Relaxed structures from a DFT study of the reaction Si-CH3 + HCl → Si-Cl + CH4 of one molecule with one Si-CH3 bond in organosilicate glass (SiCOH) with two methyl groups to three Si (modelled as Si27C18O45H54)

They can include metastable forms, forms that only their symmetry keeps from distorting, and reference structures, such as a clean host or a free molecule. Many lattices were held, and may come from another functional. Learned potentials proposed many of the starting structures, and made any amorphous part.

A cell of the film after the reaction, with the volatile product taken out (17 C, 1 Cl, 51 H, 45 O and 27 Si atoms), relaxed in r2SCAN+rVV10:
141
Lattice="12.1381 -0.1756 0.0355 -0.1779 12.2876 0.3125 0.0369 0.3095 12.2571" pbc="T T T"
O 12.01 0.824 0.075
H 10.735 5.232 0.437
H 3.932 9.749 0.617
C 4.393 10.743 0.571
H 9.236 3.276 0.652
O 1.885 11.966 0.734
C 9.794 2.357 0.841
H 9.075 1.547 1.009
Si 10.639 9.426 1.048
H 5.399 10.678 0.993
O 4.097 1.186 1.093
O 7.091 4.681 1.13
Si 5.5 1.94 1.311
H 12.008 4.417 1.347
O 4.583 6.922 1.276
O 11.689 10.652 1.32
C 11.332 5.274 1.353
H 8.27 8.978 1.432
H 8.589 10.72 1.396
Si 0.124 7.017 1.47
Si 3.326 11.953 1.453
O 11.231 8.076 1.711
C 8.977 9.756 1.739
O 6.621 0.87 1.808
H 10.353 2.497 1.772
H 10.653 5.174 2.207
O 5.414 3.129 2.418
Si 6.526 4.324 2.639
O 1.105 6.886 2.757
Si 4.935 6.929 2.846
H 8.989 9.776 2.832
O 3.147 11.612 3.033
Si 7.029 0.058 3.145
O 5.835 8.236 3.182
O 6.412 10.8 3.233
O 8.631 0.149 3.33
O 5.762 5.612 3.259
H 8.454 2.976 3.353
O 2.18 9.209 3.383
H 11.499 12.175 3.598
O 3.569 6.967 3.709
C 7.882 3.817 3.758
Si 2.098 7.635 3.764
H 8.574 4.648 3.932
H 1.418 1.219 3.963
H 0.271 2.564 4.07
Si 5.874 9.55 4.114
Si 2.947 10.437 4.114
H 11.002 10.546 4.058
H 2.009 2.863 4.217
C 11.073 11.58 4.41
O 6.291 0.658 4.454
C 1.208 2.163 4.473
O 4.385 9.896 4.643
H 7.483 3.505 4.727
Si 9.432 12.191 4.937
Cl 10.728 6.897 5.128
H 11.776 11.582 5.249
O 1.55 7.507 5.277
O 9.672 1.329 5.409
O 6.835 9.326 5.389
O 2.132 10.956 5.401
O 8.749 11.072 5.901
O 4.2 0.236 5.986
Si 5.796 0.469 6.002
H 10.092 4.329 6.136
Si 0.327 6.945 6.158
Si 1.119 1.962 6.312
H 5.707 2.851 6.537
O 0.606 5.4 6.526
Si 7.47 10.31 6.54
Si 2.672 11.735 6.742
O 1.738 0.553 6.828
Si 10.145 1.979 6.827
H 3.731 5.666 6.762
O 11.753 1.841 6.947
O 6.348 11.431 6.94
C 6.153 1.966 7.003
O 1.97 3.173 7.001
C 9.666 3.747 6.957
H 8.584 3.902 6.962
H 7.224 2.126 7.134
O 0.175 7.859 7.465
Si 1.646 4.656 7.56
H 8.737 8.57 7.609
C 3.215 5.607 7.726
H 10.074 4.151 7.891
H 3.715 9.825 7.858
O 9.435 1.117 8.009
H 5.706 1.854 7.997
C 7.964 9.264 7.956
H 3.029 6.628 8.077
C 2.965 10.575 8.131
H 7.114 8.676 8.311
H 3.889 5.126 8.444
H 2.041 10.059 8.405
H 8.374 9.839 8.79
O 0.831 4.54 8.962
H 9.713 7.026 9.034
H 3.319 11.111 9.018
Si 12.029 7.845 9.091
O 11.775 9.434 9.328
Si 9.437 0.499 9.502
H 7.174 4.33 9.625
H 10.825 5.768 9.608
H 6.972 11.902 9.614
C 10.596 6.838 9.653
O 1.26 7.587 9.815
O 10.105 11.394 9.786
H 2.039 1.85 10.038
C 7.712 0.174 10.058
H 3.313 3.081 10.124
H 6.334 7.881 10.225
H 7.181 1.113 10.252
O 10.166 1.546 10.504
Si 1.114 4.078 10.498
H 8.099 5.587 10.455
Si 11.221 10.444 10.451
C 2.373 2.744 10.578
C 7.687 4.578 10.562
H 8.52 3.879 10.677
H 10.337 7.097 10.686
O 0.287 11.525 11.04
O 11.82 3.471 11.17
Si 1.851 6.993 11.194
O 3.426 7.338 11.213
O 1.633 5.396 11.303
C 6.173 8.077 11.289
H 7.528 11.881 11.3
H 5.939 9.139 11.407
H 2.592 2.463 11.612
Si 10.978 2.205 11.741
O 5.194 5.429 11.653
O 10.57 9.58 11.672
H 7.117 7.88 11.81
H 4.509 11.33 11.771
Si 4.833 6.998 11.938
Si 6.494 4.486 11.953
O 6.007 2.933 12.167
O 1.087 7.693 12.434
Si 0.395 12.135 12.55

A cell of the film after the gas was taken out (18 C, 54 H, 45 O and 27 Si atoms), relaxed in r2SCAN+rVV10:
144
Lattice="12.1381 -0.1756 0.0355 -0.1779 12.2876 0.3125 0.0369 0.3095 12.2571" pbc="T T T"
H 10.82 5.084 0.289
H 3.984 9.576 0.544
C 4.44 10.573 0.507
H 9.272 3.102 0.6
O 1.925 11.783 0.628
C 9.829 2.18 0.786
H 9.107 1.372 0.947
H 5.441 10.511 0.942
O 4.12 1.01 1.031
Si 10.655 9.275 0.965
O 7.111 4.51 1.067
Si 5.52 1.769 1.249
O 4.654 6.788 1.195
O 11.724 10.483 1.234
H 12 4.268 1.312
C 11.337 5.135 1.251
H 8.276 8.864 1.314
H 8.622 10.601 1.304
Si 0.134 6.872 1.421
Si 3.353 11.775 1.375
O 11.223 7.922 1.646
C 8.991 9.627 1.641
O 6.645 0.702 1.748
H 10.385 2.313 1.72
H 10.582 5.05 2.04
O 5.431 2.96 2.355
Si 6.537 4.16 2.574
O 1.057 6.73 2.749
H 8.985 9.634 2.733
Si 4.954 6.774 2.774
O 3.15 11.431 2.95
O 5.771 5.448 3.188
O 5.852 8.071 3.152
O 6.424 10.638 3.193
O 8.653 -0.019 3.273
H 8.466 2.818 3.306
O 2.168 9.04 3.34
Si 6.871 12.184 3.403
H 11.487 11.906 3.471
O 3.567 6.799 3.597
C 7.893 3.663 3.699
Si 2.099 7.464 3.728
H 0.864 1.272 3.9
H 8.583 4.499 3.861
Si 2.943 10.274 4.047
H 10.974 10.31 3.999
Si 5.875 9.392 4.074
H 2.392 2.106 4.202
H 0.88 3.023 4.203
H 10.89 5.94 4.333
C 11.079 11.351 4.319
O 6.318 0.511 4.396
C 1.333 2.065 4.485
O 4.38 9.735 4.584
H 7.494 3.365 4.673
H 10.79 7.667 4.696
Si 9.461 12.008 4.87
C 10.901 6.674 5.145
H 11.811 11.362 5.133
O 9.745 1.144 5.337
O 1.602 7.321 5.25
O 2.136 10.823 5.327
O 6.824 9.179 5.361
H 10.029 6.492 5.782
O 8.767 10.903 5.843
Si 5.815 0.33 5.942
H 10.152 4.131 5.982
Si 0.324 6.749 6.082
O 4.045 12.368 6.229
Si 1.19 1.815 6.305
H 5.706 2.716 6.464
O 0.665 5.206 6.477
Si 7.479 10.168 6.497
Si 10.202 1.817 6.749
Si 2.699 11.571 6.676
O 1.776 0.384 6.801
C 9.723 3.59 6.829
H 8.641 3.75 6.828
H 3.8 5.497 6.764
O 11.806 1.692 6.895
C 6.162 1.837 6.932
O 6.376 11.306 6.896
O 2.038 3.002 7.035
H 7.233 2.007 7.058
O 0.2 7.657 7.418
Si 1.696 4.506 7.537
H 8.75 8.437 7.587
H 10.139 4.027 7.744
C 3.258 5.468 7.716
H 3.742 9.62 7.709
O 9.475 0.983 7.94
H 5.72 1.727 7.929
C 7.972 9.132 7.921
H 3.055 6.499 8.024
C 3.017 10.376 8.029
H 7.121 8.545 8.276
H 2.095 9.866 8.323
H 3.913 5.015 8.469
H 8.376 9.713 8.752
O 0.868 4.412 8.937
H 3.415 10.882 8.915
H 9.725 6.863 8.992
Si 12.045 7.681 9.028
O 11.77 9.275 9.236
Si 9.465 0.361 9.432
H 6.991 11.789 9.544
H 7.193 4.162 9.562
H 10.839 5.61 9.574
C 10.611 6.68 9.61
O 10.108 11.24 9.717
O 1.264 7.461 9.797
H 2.123 1.741 9.995
H 3.372 2.991 10.149
H 6.321 7.688 10.095
H 7.212 1.017 10.154
C 7.555 12.356 10.293
O 10.209 1.391 10.438
H 8.144 5.394 10.402
Si 11.232 10.285 10.364
Si 1.146 3.945 10.469
C 7.71 4.394 10.501
C 2.423 2.629 10.563
H 8.528 3.677 10.615
H 10.353 6.951 10.64
O 0.301 11.365 10.949
O 11.853 3.315 11.129
Si 1.871 6.86 11.163
O 3.451 7.184 11.156
C 6.199 7.901 11.162
H 7.534 11.794 11.234
O 1.635 5.267 11.287
H 5.977 8.966 11.274
H 2.612 2.332 11.598
O 5.218 5.265 11.587
O 10.591 9.418 11.591
Si 11.016 2.041 11.684
H 7.158 7.702 11.654
H 4.57 11.163 11.708
Si 6.513 4.316 11.89
Si 4.868 6.84 11.858
O 6.021 2.765 12.105
O 12.088 0.966 12.263
O 1.141 7.565 12.424
Si 0.43 11.966 12.461
